Relaxed structures from a DFT study of B at the coincidence interface of Ru(0001) with O-terminated α-quartz SiO2(0001)

They can include metastable forms and reference structures, such as a clean host or a free molecule. Learned potentials proposed many of the starting structures, and made any amorphous part.

A slab (BO48Ru91Si20), relaxed in r2SCAN with the first 25 atoms held:
160
Lattice="9.4652 2.342 0 -6.7608 7.0261 0 0 0 37.14" pbc="T T F"
Si 2.09 1.326 15.209
Si 6.592 3.058 15.228
Si 3.557 6.033 15.206
Si -1.089 5.077 15.303
O 6.552 4.449 16.041
O 3.452 4.636 15.992
O 1.813 2.608 16.143
O -4.709 7.048 16.205
O 6.249 1.89 16.342
O -1.665 6.231 16.326
O 3.222 7.204 16.305
O -0.812 3.856 16.372
Ru -3.401 7.061 17.901
Ru -0.624 2.4 18.028
Ru 2.076 2.408 18.04
Ru 4.856 2.367 17.996
Ru -1.95 4.682 17.99
Ru 0.694 4.678 18.018
Ru 3.458 4.68 17.973
Ru 6.185 4.686 17.969
Ru 2.101 7.044 17.993
Ru -5.979 7.071 17.987
Ru -0.599 7.055 17.959
Ru 4.692 7.06 17.988
Ru 7.449 2.318 18.052
O -1.026 1.628 6.494
O 3.567 2.666 6.601
O -4.175 4.887 6.57
O 0.579 6.058 6.555
O -0.003 7.232 7.496
O -1.49 2.719 7.586
O 3.101 3.801 7.645
O -4.784 6.005 7.562
Si -0.611 1.428 8.044
Si 4.045 2.574 8.145
Si -3.845 4.815 8.15
Si 0.9 6.044 8.14
O 0.888 1.579 8.556
O 5.557 2.832 8.573
O -2.419 5.199 8.749
O 2.343 6.383 8.73
O 8.149 2.681 8.994
O 4.933 6.062 9.121
O 3.421 1.504 9.178
O 0.186 5.008 9.152
Si 6.695 2.538 9.673
Si 1.92 1.338 9.765
Si -1.274 4.868 9.829
Si 3.468 5.969 9.803
O -0.182 8.07 10.274
O -1.436 3.366 10.4
O 3.211 4.478 10.377
O -4.976 6.907 10.442
O 1.649 2.444 10.916
O 6.555 3.59 10.897
O -1.413 5.907 11.068
O 3.397 6.967 11.07
Si 2.361 3.743 11.549
Si -2.2 2.536 11.561
Si -0.808 7.319 11.563
Si -5.544 6.021 11.675
O 1.245 4.709 12.206
O -1.981 8.204 12.213
O 6.137 5.781 12.271
O 2.643 9.062 12.372
O -1.114 2.09 12.665
O 3.358 3.321 12.733
O -4.344 5.784 12.747
O 0.352 7.097 12.67
Si 1.144 5.861 13.34
Si -0.417 0.858 13.433
Si 4.316 2.204 13.368
Si -3.561 4.537 13.433
O 2.6 6.241 13.905
O 0.984 1.334 14.049
O 5.572 2.99 13.991
O -2.129 4.923 14.083
O 3.552 1.375 14.518
O 8.068 2.718 14.624
O 5.039 6.295 14.645
O 0.337 5.392 14.656
Ru -0.61 0.801 20.036
Ru 2.095 0.8 20.028
Ru -1.985 3.144 20.041
Ru 3.448 3.147 20.044
Ru -3.328 5.505 20.004
Ru -0.628 5.506 20.024
Ru 2.084 5.486 20.017
Ru 4.795 5.492 20.019
Ru -1.966 7.827 20.021
Ru 3.418 7.838 20.049
Ru 0.734 3.143 20.062
Ru 6.14 3.169 20.056
Ru 0.733 7.831 20.069
Ru -0.624 2.37 22.182
Ru 2.092 2.372 22.174
Ru 4.785 2.37 22.169
Ru 7.498 2.381 22.187
Ru -1.983 4.718 22.157
Ru 0.74 4.718 22.169
Ru 3.438 4.714 22.177
Ru 6.13 4.724 22.175
Ru 2.083 7.048 22.171
Ru -6.029 7.063 22.178
Ru -3.32 7.058 22.163
Ru -0.623 7.057 22.169
Ru 4.79 7.053 22.165
Ru -0.617 0.812 24.322
Ru 2.087 0.813 24.316
Ru -1.97 3.154 24.321
Ru 0.733 3.156 24.326
Ru 3.435 3.156 24.322
Ru 6.139 3.154 24.327
Ru -3.326 5.498 24.312
Ru -0.618 5.493 24.307
Ru 2.085 5.492 24.323
Ru 4.785 5.497 24.313
Ru -1.973 7.837 24.321
Ru 0.731 7.837 24.321
Ru 3.436 7.835 24.324
Ru -1.972 4.715 26.443
Ru 6.144 4.717 26.444
Ru -6.029 7.056 26.449
Ru -3.321 7.058 26.445
Ru -0.621 7.059 26.445
Ru 4.787 7.061 26.445
Ru -0.616 2.377 26.458
Ru 2.085 2.377 26.466
Ru 4.785 2.375 26.455
Ru 7.493 2.373 26.457
Ru 0.734 4.714 26.464
Ru 3.435 4.714 26.469
Ru 2.085 7.053 26.453
Ru 4.805 5.505 28.549
Ru -0.617 0.811 28.584
Ru 2.087 0.797 28.552
Ru -1.971 3.154 28.586
Ru 0.734 3.155 28.607
Ru 3.436 3.155 28.605
Ru 6.139 3.159 28.585
Ru -3.324 5.497 28.59
Ru -0.635 5.503 28.551
Ru 2.085 5.497 28.603
Ru -1.971 7.841 28.588
Ru 0.732 7.836 28.585
Ru 3.434 7.837 28.588
Ru -0.641 2.364 30.641
Ru 4.811 2.365 30.642
Ru 7.492 2.374 30.629
Ru -1.972 4.705 30.629
Ru 6.148 4.711 30.63
Ru -6.034 7.054 30.629
Ru -3.312 7.066 30.629
Ru -0.623 7.066 30.628
Ru 2.087 7.083 30.642
Ru 4.774 7.065 30.63
Ru 2.081 2.303 30.716
Ru 0.667 4.746 30.714
Ru 3.502 4.759 30.717
B 2.091 3.943 31.895

A slab (O48Ru91Si20), relaxed in r2SCAN with the first 25 atoms held:
159
Lattice="9.4652 2.342 0 -6.7608 7.0261 0 0 0 37.14" pbc="T T F"
Si 2.09 1.326 15.209
Si 6.592 3.058 15.228
Si 3.557 6.033 15.206
Si -1.089 5.077 15.303
O 6.552 4.449 16.041
O 3.452 4.636 15.992
O 1.813 2.608 16.143
O -4.709 7.048 16.205
O 6.249 1.89 16.342
O -1.665 6.231 16.326
O 3.222 7.204 16.305
O -0.812 3.856 16.372
Ru -3.401 7.061 17.901
Ru -0.624 2.4 18.028
Ru 2.076 2.408 18.04
Ru 4.856 2.367 17.996
Ru -1.95 4.682 17.99
Ru 0.694 4.678 18.018
Ru 3.458 4.68 17.973
Ru 6.185 4.686 17.969
Ru 2.101 7.044 17.993
Ru -5.979 7.071 17.987
Ru -0.599 7.055 17.959
Ru 4.692 7.06 17.988
Ru 7.449 2.318 18.052
O -1.026 1.635 6.493
O 3.564 2.67 6.6
O -4.174 4.886 6.568
O 0.579 6.059 6.555
O -0.003 7.233 7.495
O -1.492 2.724 7.588
O 3.098 3.804 7.646
O -4.785 6.005 7.559
Si -0.613 1.432 8.044
Si 4.042 2.576 8.144
Si -3.845 4.816 8.148
Si 0.9 6.046 8.14
O 0.885 1.582 8.556
O 5.555 2.833 8.572
O -2.42 5.202 8.749
O 2.343 6.385 8.73
O 8.147 2.683 8.991
O 4.933 6.062 9.12
O 3.419 1.505 9.175
O 0.185 5.011 9.152
Si 6.693 2.539 9.671
Si 1.919 1.338 9.764
Si -1.275 4.87 9.829
Si 3.468 5.97 9.803
O -0.182 8.071 10.273
O -1.437 3.368 10.399
O 3.21 4.478 10.375
O -4.977 6.907 10.44
O 1.65 2.444 10.917
O 6.554 3.591 10.895
O -1.414 5.908 11.068
O 3.398 6.966 11.07
Si 2.36 3.743 11.549
Si -2.201 2.537 11.56
Si -0.809 7.32 11.562
Si -5.543 6.021 11.674
O 1.245 4.71 12.205
O -1.981 8.207 12.212
O 6.137 5.781 12.271
O 2.643 9.062 12.371
O -1.114 2.09 12.663
O 3.358 3.323 12.733
O -4.343 5.785 12.746
O 0.352 7.098 12.669
Si 1.144 5.862 13.34
Si -0.417 0.859 13.432
Si 4.316 2.205 13.368
Si -3.561 4.538 13.433
O 2.6 6.241 13.905
O 0.983 1.335 14.05
O 5.572 2.991 13.991
O -2.129 4.923 14.083
O 3.551 1.375 14.517
O 8.068 2.718 14.623
O 5.039 6.296 14.645
O 0.337 5.392 14.655
Ru -0.61 0.801 20.036
Ru 2.096 0.8 20.028
Ru -1.985 3.144 20.041
Ru 3.449 3.147 20.046
Ru -3.327 5.505 20.004
Ru -0.627 5.506 20.025
Ru 2.085 5.486 20.018
Ru 4.795 5.492 20.019
Ru -1.966 7.825 20.02
Ru 3.42 7.838 20.049
Ru 0.735 3.143 20.063
Ru 6.141 3.169 20.056
Ru 0.733 7.831 20.069
Ru -0.622 2.369 22.184
Ru 2.093 2.369 22.173
Ru 4.786 2.369 22.171
Ru 7.5 2.38 22.186
Ru -1.983 4.717 22.159
Ru 0.74 4.717 22.168
Ru 3.44 4.715 22.176
Ru 6.131 4.724 22.176
Ru 2.085 7.046 22.173
Ru -6.027 7.062 22.179
Ru -3.318 7.056 22.165
Ru -0.622 7.056 22.17
Ru 4.792 7.053 22.167
Ru -0.615 0.811 24.32
Ru 2.089 0.808 24.323
Ru -1.969 3.153 24.32
Ru 0.734 3.153 24.322
Ru 3.439 3.154 24.319
Ru 6.142 3.152 24.324
Ru -3.324 5.496 24.316
Ru -0.62 5.493 24.313
Ru 2.087 5.493 24.32
Ru 4.789 5.497 24.319
Ru -1.97 7.835 24.32
Ru 0.734 7.836 24.319
Ru 3.439 7.835 24.323
Ru -0.617 2.373 26.456
Ru 2.088 2.372 26.454
Ru 4.793 2.372 26.453
Ru 7.496 2.371 26.457
Ru -1.968 4.715 26.451
Ru 0.734 4.714 26.451
Ru 3.44 4.714 26.457
Ru 6.144 4.715 26.451
Ru -6.024 7.056 26.455
Ru -3.32 7.055 26.453
Ru -0.617 7.055 26.451
Ru 2.088 7.056 26.451
Ru 4.791 7.056 26.453
Ru -0.615 0.81 28.589
Ru 2.089 0.811 28.59
Ru -1.968 3.153 28.59
Ru 0.737 3.152 28.59
Ru 3.44 3.152 28.59
Ru 6.145 3.154 28.59
Ru -3.319 5.494 28.591
Ru -0.616 5.494 28.59
Ru 2.088 5.495 28.589
Ru 4.794 5.494 28.589
Ru -1.967 7.836 28.591
Ru 0.736 7.836 28.59
Ru 3.441 7.836 28.591
Ru -0.617 2.373 30.637
Ru 2.088 2.374 30.638
Ru 4.794 2.373 30.637
Ru 7.498 2.373 30.637
Ru -1.966 4.716 30.636
Ru 0.737 4.711 30.637
Ru 3.441 4.716 30.638
Ru 6.144 4.713 30.637
Ru -6.025 7.057 30.637
Ru -3.32 7.056 30.637
Ru -0.617 7.058 30.637
Ru 2.091 7.058 30.636
Ru 4.791 7.056 30.638
